Relaxed structures: Pna21 BiInO3(110) on Ima2 Ba2In2O5(100)

1 cell of BiInO3(110) on 2 of Ba2In2O5(100), with [001] along [01-1]; the film is strained by +4.8% and +1.8% in the plane and −2.4% along its normal. The learned potential PET-MAD placed the film on the substrate, for up to three pairs of terminations. DFT then relaxed up to 6 Å on each side of the interface, with the rest of the substrate held and the rest of the film rigid, and the same atoms of each slab alone.

The interface (24 Ba, 20 Bi, 44 In and 120 O atoms), relaxed in r2SCAN+rVV10:
208
Lattice="5.9602 6.109 0 -5.9602 6.109 0 0 0 60.48" pbc="T T F"
O -2.957 3.656 7.217
O 3.003 3.656 7.217
In -2.992 5.389 7.918
In 2.968 5.389 7.918
O -3.029 6.492 9.505
O 2.931 6.492 9.505
O -0.178 2.768 9.987
O -0.178 8.877 9.987
Ba -2.915 9.036 10.196
Ba 3.046 9.036 10.196
Ba -0.02 0.22 10.316
Ba -0.02 6.329 10.316
In -0.019 3.1 12.035
O -4.45 4.612 11.956
O 1.511 4.612 11.956
O -1.506 4.67 12
O 4.454 4.67 12
In -0.019 9.209 12.035
O 1.485 1.521 12.229
O 1.485 7.63 12.229
In -3.006 6.112 12.264
In 2.954 6.112 12.264
O -1.536 7.619 12.283
O 4.424 7.619 12.283
Ba -2.981 3.143 13.954
Ba 2.98 3.143 13.954
Ba 0 6.021 13.954
Ba 0 12.13 13.954
O -0.159 3.382 14.418
O -3.139 5.782 14.418
O 2.821 5.782 14.418
O -0.159 9.491 14.418
O -0.776 0.802 16.308
In 0.152 2.676 16.308
In -2.828 6.488 16.308
In 3.132 6.488 16.308
O -0.776 6.911 16.308
O -3.756 8.362 16.308
O 2.204 8.362 16.308
In 0.152 8.785 16.308
O -0.159 3.382 18.199
O -3.139 5.782 18.199
O 2.821 5.782 18.199
O -0.159 9.491 18.199
Ba -2.981 3.143 18.663
Ba 2.98 3.143 18.663
Ba 0 6.021 18.663
Ba 0 12.13 18.663
O 1.484 1.553 20.347
O -1.497 7.61 20.347
O 4.464 7.61 20.347
O 1.483 7.662 20.347
In -0.029 3.054 20.481
In -3.009 6.109 20.481
In 2.951 6.109 20.481
In -0.029 9.164 20.481
O -1.497 4.608 20.616
O 1.484 4.556 20.616
O 4.464 4.608 20.616
O 1.484 10.665 20.616
Ba -0.001 0.088 22.299
Ba 0 6.197 22.299
Ba -2.981 9.075 22.299
Ba 2.98 9.075 22.299
O -0.159 2.727 22.763
O -3.139 6.436 22.763
O 2.821 6.436 22.763
O -0.159 8.836 22.763
In 0.152 3.433 24.654
O -3.756 3.856 24.654
O 2.204 3.856 24.654
O -0.776 5.307 24.654
In -2.828 5.73 24.654
In 3.132 5.73 24.654
In 0.152 9.543 24.654
O -0.776 11.416 24.654
O -0.159 2.727 26.544
O -3.139 6.436 26.544
O 2.821 6.436 26.544
O -0.159 8.836 26.544
Ba -0.001 0.088 27.009
Ba 0 6.197 27.009
Ba -2.981 9.075 27.009
Ba 2.98 9.075 27.009
O -1.506 4.618 28.731
O 4.442 4.58 28.684
O 1.483 10.679 28.7
In -0.032 3.053 28.788
O 1.464 4.583 28.758
In 2.945 6.111 28.839
In -0.015 9.161 28.809
O 1.491 1.556 28.937
In -3.015 6.117 28.857
O 4.44 7.624 28.887
O -1.501 7.626 28.987
O 1.472 7.642 28.968
Ba 2.998 3.153 30.645
Ba 5.847 6.047 30.578
Ba -3.011 3.105 30.657
Ba -0.033 6.015 30.685
O -0.105 3.189 31.001
O 3.089 5.88 31.149
O 0.05 9.418 31.082
O -3.022 5.884 31.221
O 0.108 0.659 33.038
O 2.175 2.479 33.036
O 2.249 8.25 33.02
Bi 0.077 2.932 33.07
In -3.679 6.342 33.111
O 0.725 5.521 33.182
In 2.773 6.098 33.206
Bi 0.141 9 33.177
O 4.125 4.452 34.047
O 1.304 10.638 34.122
O -2.243 6.885 34.578
In 5.592 5.884 34.937
O -1.468 3.961 34.951
In -0.259 5.86 34.995
In 2.733 8.929 35.003
In -3.065 9.054 34.97
O 3.657 6.948 35.133
O 0.696 7.831 35.321
O 0.971 1.382 35.66
O 1.292 4.233 35.65
Bi -0.137 3.008 36.681
Bi -3.137 6.241 36.707
O -2.598 8.381 36.933
O -0.557 11.163 36.891
O -0.928 5.865 37.013
O 2.256 9.436 36.998
Bi 3.143 5.838 37.246
Bi 0.19 8.739 37.267
O 4.332 7.298 38.294
O 1.456 7.101 38.352
O 0.934 3.757 38.573
O -4.19 6.769 38.701
In -0.111 5.759 38.939
In -0.099 11.841 38.941
In -3.099 8.83 38.966
In 2.882 8.806 38.97
O 3.849 4.629 39.21
O 0.913 9.881 39.335
O -1.829 4.347 39.599
O -1.556 7.264 39.607
Bi -0.025 3.024 40.693
Bi -2.993 6.004 40.655
O 0.534 5.148 40.935
O 2.761 7.925 40.916
O 2.186 2.43 40.98
O 5.458 6.229 40.971
Bi 3.347 5.652 41.205
Bi 0.309 8.742 41.232
O -1.341 9.955 42.294
O 1.55 10.192 42.292
O -1.864 6.626 42.567
O -1.028 3.528 42.695
In -2.91 8.627 42.933
In 3.063 8.601 42.934
In 0.062 5.589 42.96
In 0.083 11.675 42.964
O 1.05 7.497 43.204
O 4.075 6.641 43.329
O 1.606 4.023 43.601
O -4.628 7.215 43.592
Bi 0.168 2.764 44.649
Bi -2.823 5.893 44.687
O -2.265 8.016 44.929
O -0.038 10.793 44.91
O -0.613 5.298 44.974
O 2.66 9.098 44.965
Bi 3.47 5.501 45.226
Bi 0.548 8.52 45.199
O 1.821 6.714 46.288
O 4.711 6.951 46.286
O 1.297 3.385 46.561
O -3.827 6.397 46.689
In 0.252 5.387 46.926
In 0.264 11.469 46.928
In 3.245 8.434 46.958
In -2.736 8.458 46.954
O -1.748 10.366 47.198
O 1.276 9.509 47.323
O -1.186 6.904 47.532
O -1.431 3.966 47.596
Bi 0.321 2.719 48.661
Bi -2.606 5.708 48.689
O 0.954 4.799 48.871
O 3.163 7.588 48.921
O -3.447 8.115 48.904
O -0.051 11.871 48.962
Bi 3.839 5.285 49.188
Bi 0.614 8.432 49.226
O -1.082 9.599 50.235
O 1.892 9.858 50.189
O -1.363 6.503 50.443
O -0.71 3.408 50.765
In 0.413 5.313 50.855
In -2.64 8.266 50.856
In 3.406 8.348 50.878
In 0.556 11.303 51.118
O 5.006 6.796 51.346
O 1.354 7.166 51.343
O 1.806 3.629 51.506
O -4.172 6.954 51.593
Bi 0.309 2.186 52.355
O 0.398 10.108 52.788
O 3.186 8.746 52.883
Bi 1.239 8.326 53.258

The strained slab of Pna21 BiInO3(110) alone (20 Bi, 20 In and 60 O atoms), relaxed in r2SCAN+rVV10:
100
Lattice="5.9602 6.109 0 -5.9602 6.109 0 0 0 34.56" pbc="T T F"
Bi -0.245 3.761 6.975
O 1.505 2.865 7.436
O 0.22 5.698 7.38
Bi -0.271 8.87 7.886
O -1.578 10.345 8.687
O 1.164 10.39 8.722
O -1.355 3.824 8.896
O -1.74 7.56 8.878
In 2.655 2.974 9.142
In 5.676 5.827 9.38
In -0.18 5.958 9.368
In 2.789 8.97 9.389
O 0.932 7.843 9.475
O 3.953 7.147 9.785
O 0.993 1.366 9.989
O 1.272 4.369 10.051
Bi -0.141 3.075 10.995
Bi -3.193 6.395 11.061
O -0.947 5.697 11.313
O -2.694 8.459 11.289
O -0.363 11.126 11.326
O 2.326 9.506 11.371
Bi 3.139 5.934 11.547
Bi 0.231 8.938 11.586
O 1.475 7.104 12.629
O 4.366 7.316 12.705
O 0.94 3.761 12.914
O -4.185 6.773 13.042
In -0.106 5.763 13.28
In -3.094 8.834 13.307
In 2.887 8.81 13.311
In -0.094 11.846 13.281
O 3.854 4.633 13.551
O 0.918 9.885 13.676
O -1.824 4.351 13.939
O -1.551 7.268 13.948
Bi -0.019 3.028 15.034
Bi -2.988 6.008 14.996
O 2.191 2.434 15.321
O 0.539 5.152 15.276
O 5.463 6.233 15.312
O 2.766 7.929 15.257
Bi 3.352 5.656 15.546
Bi 0.314 8.746 15.573
O -1.336 9.959 16.635
O 1.555 10.196 16.633
O -1.859 6.63 16.908
O -1.023 3.532 17.036
In 0.067 5.593 17.301
In -2.905 8.631 17.273
In 3.068 8.605 17.275
In 0.089 11.679 17.305
O 1.056 7.502 17.545
O 4.08 6.645 17.67
O 1.611 4.027 17.942
O -4.623 7.22 17.933
Bi 0.174 2.768 18.99
Bi -2.818 5.897 19.028
O -0.608 5.303 19.315
O -2.26 8.02 19.27
O 2.665 9.102 19.306
O -0.033 10.797 19.251
Bi 0.554 8.524 19.54
Bi 3.475 5.505 19.567
O 1.826 6.718 20.629
O 4.716 6.956 20.627
O 1.303 3.389 20.902
O -3.821 6.401 21.03
In 0.257 5.391 21.267
In 3.25 8.438 21.299
In -2.731 8.462 21.295
In 0.269 11.473 21.269
O -1.743 10.37 21.539
O 1.281 9.513 21.664
O -1.426 3.97 21.937
O -1.181 6.908 21.872
Bi 0.326 2.723 23.002
Bi -2.6 5.713 23.029
O 0.96 4.803 23.212
O -3.442 8.119 23.245
O 3.168 7.592 23.262
O -0.046 11.875 23.303
Bi 3.844 5.29 23.529
Bi 0.619 8.436 23.567
O 1.897 9.862 24.53
O -1.077 9.603 24.576
O -1.358 6.507 24.784
O -0.705 3.412 25.106
In 0.419 5.317 25.195
In -2.635 8.27 25.197
In 3.412 8.352 25.219
In 0.561 11.307 25.459
O 5.012 6.8 25.687
O 1.359 7.17 25.683
O 1.812 3.634 25.846
O -4.167 6.958 25.933
Bi 0.314 2.19 26.696
O 0.404 10.112 27.129
O 3.192 8.751 27.224
Bi 1.244 8.33 27.599

The interface (24 Ba, 20 Bi, 44 In and 120 O atoms), relaxed in r2SCAN+rVV10:
208
Lattice="5.9602 6.109 0 -5.9602 6.109 0 0 0 60.48" pbc="T T F"
O -2.957 3.656 7.379
O 3.003 3.656 7.379
In -2.992 5.389 8.08
In 2.968 5.389 8.08
O -3.029 6.492 9.667
O 2.931 6.492 9.667
O -0.178 2.768 10.149
O -0.178 8.877 10.149
Ba -2.915 9.036 10.358
Ba 3.046 9.036 10.358
Ba -0.02 0.22 10.478
Ba -0.02 6.329 10.478
O -4.45 4.612 12.118
O 1.511 4.612 12.118
In -0.019 3.1 12.197
O -1.506 4.67 12.162
O 4.454 4.67 12.162
In -0.019 9.209 12.197
O 1.485 1.521 12.391
In -3.006 6.112 12.427
In 2.954 6.112 12.427
O -1.536 7.619 12.445
O 1.485 7.63 12.391
O 4.424 7.619 12.445
Ba -2.981 3.143 14.116
Ba 2.98 3.143 14.116
Ba 0 6.021 14.116
Ba 0 12.13 14.116
O -0.159 3.382 14.58
O -3.139 5.782 14.58
O 2.821 5.782 14.58
O -0.159 9.491 14.58
O -0.776 0.802 16.47
In 0.152 2.676 16.47
In -2.828 6.488 16.47
In 3.132 6.488 16.47
O -0.776 6.911 16.47
O -3.756 8.362 16.47
O 2.204 8.362 16.47
In 0.152 8.785 16.47
O -0.159 3.382 18.361
O -3.139 5.782 18.361
O 2.821 5.782 18.361
O -0.159 9.491 18.361
Ba -2.981 3.143 18.825
Ba 2.98 3.143 18.825
Ba 0 6.021 18.825
Ba 0 12.13 18.825
O 1.484 1.553 20.509
O -1.497 7.61 20.509
O 4.464 7.61 20.509
O 1.483 7.662 20.509
In -0.029 3.054 20.643
In -3.009 6.109 20.643
In 2.951 6.109 20.643
In -0.029 9.164 20.643
O -1.497 4.608 20.778
O 1.484 4.556 20.778
O 4.464 4.608 20.778
O 1.484 10.665 20.778
Ba -0.001 0.088 22.461
Ba 0 6.197 22.461
Ba -2.981 9.075 22.461
Ba 2.98 9.075 22.461
O -0.159 2.727 22.925
O -3.139 6.436 22.925
O 2.821 6.436 22.925
O -0.159 8.836 22.925
In 0.152 3.433 24.816
O -3.756 3.856 24.816
O 2.204 3.856 24.816
O -0.776 5.307 24.816
In -2.828 5.73 24.816
In 3.132 5.73 24.816
In 0.152 9.543 24.816
O -0.776 11.416 24.816
O -0.159 2.727 26.706
O -3.139 6.436 26.706
O 2.821 6.436 26.706
O -0.159 8.836 26.706
Ba -0.001 0.088 27.171
Ba 0 6.197 27.171
Ba -2.981 9.075 27.171
Ba 2.98 9.075 27.171
O -1.502 4.575 28.903
O 1.482 4.567 28.9
O 1.447 10.681 28.91
In -0.012 3.047 28.98
O 4.435 4.585 29.045
In -3.013 6.103 28.985
In 2.938 6.123 29.001
O 1.465 7.69 28.988
In -0.039 9.175 28.968
O 1.501 1.562 29.07
O -1.5 7.635 29.085
O 4.489 7.591 29.085
Ba -0.016 6.12 30.758
Ba 2.941 9.135 30.773
Ba 2.943 3.068 30.87
Ba 5.917 6.133 30.902
O -3.034 6.023 31.19
O 2.678 6.269 31.204
O 0.096 3.045 31.289
O 0.007 9.147 31.435
O -0.679 5.62 33.241
In 2.82 6.101 33.243
O -2.928 3.655 33.264
O 2.144 4.077 33.316
Bi -2.857 5.836 33.318
O 4.856 6.286 33.287
Bi 0.018 3.312 33.397
In 0.19 8.979 33.436
O 1.495 7.403 34.369
O -1.419 8.154 34.535
O 1.247 1.676 34.56
O 0.785 10.386 34.866
In -0.208 0.221 35.15
In 2.759 3.156 35.174
In -0.253 6.268 35.236
In -3.145 3.248 35.3
O -2.187 5.17 35.611
O 0.867 4.497 35.729
O 4.178 7.769 35.846
O 3.937 4.915 35.884
Bi -0.219 9.702 36.926
Bi 2.842 6.49 36.978
O -3.325 8.478 37.149
O -0.659 6.833 37.241
O 1.997 9.046 37.222
O 0.355 11.83 37.164
Bi 0.189 3.261 37.427
Bi -2.78 6.222 37.489
O -1.486 4.4 38.542
O 1.425 4.65 38.579
O 3.935 7.184 38.803
O -1.19 10.195 38.931
In 2.901 3.05 39.17
In -0.078 6.123 39.2
In 5.861 6.147 39.196
In 2.889 9.185 39.169
O 0.889 1.946 39.44
O -2.047 7.198 39.565
O 1.171 7.773 39.828
O 1.444 10.69 39.837
Bi 2.976 6.45 40.923
Bi 0.007 9.431 40.885
O -0.199 5.242 41.146
O 2.498 3.546 41.201
O 5.186 5.856 41.21
O 3.534 8.574 41.165
Bi 0.387 2.969 41.435
Bi -2.652 6.059 41.462
O -4.301 7.272 42.524
O -1.411 7.509 42.522
O 1.136 10.052 42.797
O 1.972 6.955 42.925
In 0.103 5.918 43.164
In -2.877 8.992 43.194
In 3.062 9.015 43.19
In 0.09 12.053 43.162
O -1.91 4.815 43.434
O 1.115 3.958 43.559
O 4.333 4.533 43.822
O 4.606 7.449 43.831
Bi 3.168 6.19 44.879
Bi 0.177 9.319 44.917
O -2.998 8.11 45.14
O -0.3 6.415 45.195
O 2.387 8.725 45.204
O 0.735 11.443 45.158
Bi -2.412 5.837 45.429
Bi 0.51 2.818 45.456
O -1.139 4.032 46.518
O 1.751 4.269 46.516
O 4.298 6.811 46.791
O -0.827 9.823 46.919
In 0.285 5.751 47.188
In -2.696 8.787 47.158
In 3.252 8.813 47.156
In 0.264 11.884 47.184
O 1.252 1.574 47.428
O -1.684 6.826 47.553
O 1.538 7.402 47.821
O 1.796 10.295 47.835
Bi 0.363 9.04 48.851
Bi 3.382 6.131 48.959
O 2.812 3.255 49.108
O 0.075 4.929 49.092
O 3.809 8.244 49.209
O -0.386 11.659 49.222
Bi 0.718 2.634 49.425
Bi -2.324 5.804 49.541
O -3.979 7.044 50.538
O -1.13 7.272 50.642
O 1.454 9.618 50.827
In 0.378 5.37 51.124
O 2.18 6.401 51.104
In -2.624 8.798 51.103
In -2.39 2.762 51.24
In -5.525 5.71 51.212
O 1.4 3.535 51.445
O -1.535 4.617 51.365
O 4.838 7.117 51.706
O -1.469 10.382 51.801
Bi 3.432 6.051 52.793
Bi 0.715 9.129 52.815
O 2.694 8.314 53.048
O 0.989 11.124 53.082

The strained slab of Pna21 BiInO3(110) alone (20 Bi, 20 In and 60 O atoms), relaxed in r2SCAN+rVV10:
100
Lattice="5.9602 6.109 0 -5.9602 6.109 0 0 0 33.6" pbc="T T F"
O 2.138 3.721 6.89
O -0.547 5.562 6.909
Bi 0.135 3.57 7.189
Bi -2.886 6.32 7.219
O -4.569 7.358 8.212
O -1.777 7.73 8.264
O 0.717 10.352 8.549
O 1.749 7.381 8.635
In -0.066 6.434 8.739
In 2.831 3.236 8.777
O -2.439 5.046 8.883
In 5.806 6.178 8.902
In 2.54 9.297 8.877
O 0.679 4.284 9.166
O 4.061 4.885 9.427
O 4.343 7.752 9.379
Bi 2.881 6.542 10.439
Bi -0.164 9.657 10.574
O -0.625 6.703 10.783
O -3.289 8.512 10.757
O 2.037 9.037 10.9
O 0.439 11.765 10.884
Bi -2.74 6.306 11.029
Bi 0.093 3.2 11.144
O -1.507 4.411 12.153
O 1.354 4.622 12.159
O 3.923 7.196 12.434
O -1.202 10.207 12.562
In 2.889 3.062 12.801
In -0.09 6.135 12.831
In 5.849 6.159 12.827
In 2.877 9.197 12.8
O 0.877 1.958 13.071
O -2.059 7.21 13.196
O 1.159 7.785 13.459
O 1.432 10.702 13.468
Bi -0.005 9.443 14.516
Bi 2.964 6.463 14.554
O 2.486 3.558 14.832
O -0.211 5.254 14.777
O 5.174 5.868 14.841
O 3.522 8.586 14.796
Bi 0.375 2.981 15.066
Bi -2.663 6.071 15.093
O -4.313 7.284 16.155
O -1.423 7.521 16.153
O 1.124 10.064 16.428
O 1.96 6.966 16.556
In 0.091 5.93 16.795
In -2.889 9.004 16.825
In 3.05 9.027 16.821
In 0.078 12.066 16.793
O -1.922 4.827 17.065
O 1.103 3.97 17.19
O 4.321 4.545 17.453
O 4.594 7.461 17.462
Bi 3.156 6.202 18.51
Bi 0.165 9.331 18.548
O -0.312 6.427 18.826
O -3.01 8.122 18.771
O 2.375 8.737 18.835
O 0.723 11.454 18.789
Bi 0.498 2.83 19.087
Bi -2.424 5.849 19.059
O -1.151 4.044 20.149
O 1.739 4.281 20.147
O 4.286 6.823 20.422
O -0.839 9.835 20.549
In 0.273 5.763 20.819
In -2.708 8.799 20.789
In 3.24 8.825 20.787
In 0.252 11.896 20.815
O 1.24 1.586 21.059
O -1.696 6.838 21.184
O 1.526 7.414 21.452
O 1.784 10.307 21.466
Bi 0.351 9.051 22.482
Bi 3.37 6.143 22.59
O 2.8 3.267 22.739
O 0.063 4.941 22.723
O 3.797 8.256 22.84
O -0.398 11.671 22.853
Bi 0.706 2.646 23.056
Bi -2.336 5.816 23.172
O -3.991 7.056 24.169
O -1.142 7.284 24.272
O 1.442 9.63 24.458
O 2.168 6.413 24.735
In -2.636 8.81 24.734
In 0.366 5.382 24.755
In -5.537 5.721 24.843
In -2.402 2.774 24.871
O -1.546 4.628 24.996
O 1.388 3.547 25.076
O 4.826 7.129 25.337
O -1.481 10.394 25.432
Bi 3.42 6.063 26.424
Bi 0.703 9.141 26.446
O 2.682 8.326 26.679
O 0.977 11.136 26.712

The interface (24 Ba, 20 Bi, 44 In and 120 O atoms), relaxed in r2SCAN+rVV10:
208
Lattice="5.9602 6.109 0 -5.9602 6.109 0 0 0 60.48" pbc="T T F"
O -2.957 3.656 7.252
O 3.003 3.656 7.252
In -2.992 5.389 7.954
In 2.968 5.389 7.954
O -3.029 6.492 9.54
O 2.931 6.492 9.54
O -0.178 2.768 10.022
O -0.178 8.877 10.022
Ba -2.915 9.036 10.232
Ba 3.046 9.036 10.232
Ba -0.02 0.22 10.351
Ba -0.02 6.329 10.351
O -4.45 4.612 11.991
O 1.511 4.612 11.991
O -1.506 4.67 12.035
O 4.454 4.67 12.035
In -0.019 3.1 12.07
In -0.019 9.209 12.07
O 1.485 1.521 12.264
In -3.006 6.112 12.3
In 2.954 6.112 12.3
O -1.536 7.619 12.318
O 1.485 7.63 12.264
O 4.424 7.619 12.318
Ba -2.981 3.143 13.989
Ba 2.98 3.143 13.989
Ba 0 6.021 13.989
Ba 0 12.13 13.989
O -0.159 3.382 14.453
O -3.139 5.782 14.453
O 2.821 5.782 14.453
O -0.159 9.491 14.453
O -0.776 0.802 16.344
In 0.152 2.676 16.344
In -2.828 6.488 16.344
In 3.132 6.488 16.344
O -0.776 6.911 16.344
O -3.756 8.362 16.344
O 2.204 8.362 16.344
In 0.152 8.785 16.344
O -0.159 3.382 18.234
O -3.139 5.782 18.234
O 2.821 5.782 18.234
O -0.159 9.491 18.234
Ba -2.981 3.143 18.698
Ba 2.98 3.143 18.698
Ba 0 6.021 18.698
Ba 0 12.13 18.698
O 1.484 1.553 20.382
O -1.497 7.61 20.382
O 4.464 7.61 20.382
O 1.483 7.662 20.382
In -0.029 3.054 20.516
In -3.009 6.109 20.516
In 2.951 6.109 20.516
In -0.029 9.164 20.516
O -1.497 4.608 20.651
O 1.484 4.556 20.651
O 4.464 4.608 20.651
O 1.484 10.665 20.651
Ba -0.001 0.088 22.334
Ba 0 6.197 22.334
Ba -2.981 9.075 22.334
Ba 2.98 9.075 22.334
O -0.159 2.727 22.799
O -3.139 6.436 22.799
O 2.821 6.436 22.799
O -0.159 8.836 22.799
In 0.152 3.433 24.689
O -3.756 3.856 24.689
O 2.204 3.856 24.689
O -0.776 5.307 24.689
In -2.828 5.73 24.689
In 3.132 5.73 24.689
In 0.152 9.543 24.689
O -0.776 11.416 24.689
O -0.159 2.727 26.58
O -3.139 6.436 26.58
O 2.821 6.436 26.58
O -0.159 8.836 26.58
Ba -0.001 0.088 27.044
Ba 0 6.197 27.044
Ba -2.981 9.075 27.044
Ba 2.98 9.075 27.044
O -4.467 4.604 28.704
O 4.439 4.615 28.719
O -1.541 4.583 28.81
O 1.449 4.574 28.777
In -3.016 6.103 28.768
In 2.943 6.079 28.751
O -1.498 7.572 28.834
In 0.011 9.186 28.795
O 1.535 7.636 28.947
In -0.036 3.042 29.008
O 4.45 7.546 29.101
O -4.46 7.637 29.055
Ba -0.088 6.324 30.7
Ba -2.62 9.052 30.723
Ba 2.786 9.301 30.807
Ba 0.022 12.067 30.846
O -0.018 9.277 30.89
O -0.286 3.129 31.187
O -3.115 5.863 31.5
O 2.384 5.3 31.672
In 0.962 3.905 32.582
O -3.553 8.516 33.105
O 0.168 5.821 33.227
O 4.836 6.166 33.388
O 2.618 8.128 33.362
In -3.084 6.241 33.503
Bi 2.544 6.037 33.711
Bi -1.142 2.318 33.785
O -2.324 4.332 34.518
O 0.569 3.685 34.823
O -4.609 6.585 34.954
In 2.337 2.639 35.194
In -0.499 5.575 35.215
O -1.976 7.144 35.23
In 5.421 5.576 35.36
In 2.243 8.897 35.431
O 1.251 6.978 35.742
O 4.258 7.615 35.665
O 3.804 4.112 35.836
O 0.484 9.877 35.793
Bi -0.969 8.745 36.945
Bi -3.691 6.063 37.066
O -3.805 8.241 37.242
O -0.225 5.085 37.265
O -2.998 3.259 37.363
O -5.857 6.062 37.363
Bi 1.941 5.82 37.531
Bi -0.98 2.522 37.631
O 3.811 7.099 38.717
O 0.853 7.281 38.677
O -1.676 9.783 38.922
O -2.512 6.685 39.05
In 2.358 2.637 39.315
In -0.642 5.649 39.289
In 5.33 5.675 39.288
In 2.337 8.722 39.319
O 1.37 4.545 39.559
O -1.655 3.688 39.684
O 1.088 10.372 39.948
O 0.815 1.071 39.956
Bi -3.708 5.92 41.004
Bi -0.717 9.05 41.042
O 4.685 5.064 41.284
O -0.239 6.145 41.32
O 2.458 7.841 41.265
O -2.927 8.455 41.329
Bi -1.05 2.549 41.581
Bi 1.872 5.568 41.554
O 0.599 3.762 42.643
O -2.291 3.999 42.641
O -4.838 6.542 42.916
O 0.287 9.553 43.044
In 2.168 2.434 43.281
In -0.825 5.482 43.313
In 5.157 5.505 43.309
In 2.156 8.517 43.283
O 4.168 7.414 43.553
O 1.144 6.557 43.678
O -2.074 7.132 43.941
O 3.613 3.939 43.95
Bi -3.879 5.809 45.036
Bi -0.91 8.789 44.998
O 1.523 1.823 45.277
O -0.704 4.6 45.259
O 2.559 9.014 45.314
O -0.128 11.324 45.323
Bi -1.29 2.327 45.548
Bi 1.749 5.417 45.575
O 3.398 6.63 46.637
O 0.508 6.868 46.635
O -2.039 9.41 46.91
O -2.875 6.313 47.038
In 1.995 2.265 47.303
In -1.006 5.276 47.277
In 4.967 5.303 47.275
In 1.974 8.35 47.307
O 1.007 4.173 47.547
O -2.018 3.316 47.672
O 0.77 10.057 47.853
O 0.474 0.689 47.978
Bi -4.02 5.523 48.891
Bi -0.999 8.666 48.999
O 4.418 4.68 49.29
O -0.628 5.817 49.255
O 1.881 7.622 49.28
O -3.182 8.002 49.269
Bi 1.491 5.389 49.629
Bi -1.307 2.31 49.705
O 0.348 3.388 50.747
O -2.491 3.808 50.702
O -0.185 9.044 51.077
In 1.946 2.037 51.184
In 4.58 5.267 51.304
In -1.175 5.352 51.269
O -5.138 6.187 51.25
O 3.722 7.125 51.33
In 1.856 8.153 51.382
O 0.706 6.244 51.582
O 3.222 3.549 51.975
O -2.427 6.857 52.074
Bi -1.142 8.656 52.926
O 1.731 9.341 53.062
Bi -4.574 5.242 53.17
O -0.667 10.886 53.214

The strained slab of Pna21 BiInO3(110) alone (20 Bi, 20 In and 60 O atoms), relaxed in r2SCAN+rVV10:
100
Lattice="5.9602 6.109 0 -5.9602 6.109 0 0 0 33.6" pbc="T T F"
Bi 2.351 6.332 6.902
O 2.838 8.369 6.874
O 4.336 5.913 7.057
Bi -0.844 2.758 7.204
O 0.868 4.029 8.061
O -1.887 4.382 8.082
O -4.561 6.973 8.524
In 5.484 5.777 8.742
In 2.342 2.743 8.842
O 1.446 6.823 8.831
In 2.419 9.092 8.789
O 0.595 10.026 8.819
In -0.445 5.688 8.919
O -1.347 1.809 9.03
O -1.725 7.386 9.306
O 3.828 4.123 9.432
Bi -0.662 9.02 10.392
Bi -3.714 6.188 10.479
O 1.839 2.206 10.845
O -3.046 3.153 10.824
O -0.326 4.839 10.822
O 0.069 11.928 10.824
Bi -0.926 2.638 11.105
Bi 2.151 5.713 11.226
O 0.867 7.173 12.122
O 3.668 6.923 12.256
O -1.692 9.77 12.429
O -2.528 6.672 12.557
In 2.341 2.624 12.822
In -0.659 5.636 12.797
In 5.313 5.662 12.795
In 2.32 8.71 12.826
O 1.353 4.532 13.066
O -1.671 3.676 13.191
O 0.798 1.058 13.463
O 1.071 10.36 13.455
Bi -3.725 5.908 14.511
Bi -0.733 9.037 14.549
O 4.668 5.051 14.791
O -0.256 6.133 14.827
O 2.442 7.828 14.772
O -2.943 8.442 14.836
Bi -1.067 2.536 15.088
Bi 1.855 5.555 15.061
O -2.308 3.986 16.148
O 0.583 3.749 16.15
O -4.854 6.529 16.423
O 0.27 9.541 16.551
In 2.152 2.422 16.788
In -0.841 5.469 16.82
In 5.14 5.493 16.816
In 2.139 8.504 16.791
O 4.152 7.401 17.06
O 1.127 6.544 17.185
O -2.09 7.119 17.448
O 3.597 3.926 17.457
Bi -3.895 5.796 18.543
Bi -0.926 8.776 18.505
O 1.507 1.811 18.785
O -0.72 4.587 18.766
O 2.543 9.001 18.821
O -0.145 11.311 18.83
Bi -1.306 2.314 19.055
Bi 1.732 5.404 19.082
O 3.381 6.618 20.144
O 0.491 6.855 20.142
O -2.055 9.398 20.417
O -2.891 6.3 20.545
In 1.978 2.252 20.81
In -1.022 5.264 20.784
In 4.95 5.29 20.782
In 1.957 8.337 20.814
O 0.99 4.16 21.054
O -2.034 3.303 21.179
O 0.753 10.045 21.36
O 0.458 0.676 21.486
Bi -4.036 5.511 22.398
Bi -1.015 8.654 22.506
O 4.401 4.667 22.797
O -0.644 5.805 22.763
O 1.865 7.609 22.787
O -3.199 7.989 22.776
Bi 1.475 5.376 23.137
Bi -1.323 2.297 23.212
O -2.508 3.795 24.209
O 0.332 3.375 24.254
O -0.202 9.031 24.584
In 1.93 2.024 24.691
In -1.192 5.34 24.776
In 4.564 5.254 24.811
O -5.154 6.174 24.757
O 3.705 7.112 24.837
In 1.84 8.14 24.89
O 0.69 6.231 25.089
O 3.206 3.536 25.482
O -2.443 6.844 25.581
Bi -1.159 8.643 26.433
O 1.714 9.329 26.569
Bi -4.591 5.229 26.677
O -0.684 10.874 26.721
